Relaxed crystal structures

ErFe6Al6 (Immm), relaxed in r2SCAN:
{"group": "Immm", "cell": {"a": 4.958, "b": 8.572, "c": 8.603}, "sites": [["Er", "2a", 0, 0, 0], ["Fe", "4h", 0, 0.2607, 0.5], ["Fe", "8k", 0.25, 0.25, 0.25], ["Al", "4g", 0, 0.3373, 0], ["Al", "4i", 0, 0, 0.3465], ["Al", "4j", 0.5, 0, 0.1941]]}

ErFe4Al8 (I4/mmm), relaxed in r2SCAN:
{"group": "I4/mmm", "cell": {"a": 8.686, "c": 4.99}, "sites": [["Er", "2a", 0, 0, 0], ["Fe", "8f", 0.25, 0.25, 0.25], ["Al", "8i", 0.3409, 0, 0], ["Al", "8j", 0.2785, 0.5, 0]]}

Fe5Al6 (Immm), no spin, relaxed in r2SCAN:
{"group": "Immm", "cell": {"a": 4.004, "b": 5.7, "c": 11.993}, "sites": [["Fe", "2a", 0, 0, 0], ["Fe", "4i", 0, 0, 0.3316], ["Fe", "4j", 0.5, 0, 0.1633], ["Al", "4h", 0, 0.2457, 0.5], ["Al", "8l", 0, 0.251, 0.1665]]}

ErFe5Al7 (Imm2), relaxed in r2SCAN:
{"group": "Imm2", "cell": {"a": 4.975, "b": 8.67, "c": 8.671}, "sites": [["Er", "2a", 0, 0, 0], ["Fe", "2b", 0, 0.5, 0.2699], ["Fe", "8e", 0.2499, 0.2499, 0.756], ["Al", "2a", 0, 0, 0.3451], ["Al", "2a", 0, 0, 0.6656], ["Al", "2b", 0, 0.5, 0.7307], ["Al", "4d", 0, 0.2904, 0.501], ["Al", "4d", 0, 0.3431, 0.0112]]}

ErFeAl (Amm2), relaxed in r2SCAN:
{"group": "Amm2", "cell": {"a": 8.671, "b": 5.376, "c": 9.221}, "sites": [["Er", "4c", 0.1761, 0, 0], ["Er", "4c", 0.3036, 0, 0.3352], ["Fe", "2a", 0, 0, 0.495], ["Fe", "2b", 0.5, 0, 0.8313], ["Fe", "4d", 0, 0.234, 0.2596], ["Al", "4c", 0.2382, 0, 0.6722], ["Al", "4e", 0.5, 0.2457, 0.0799]]}
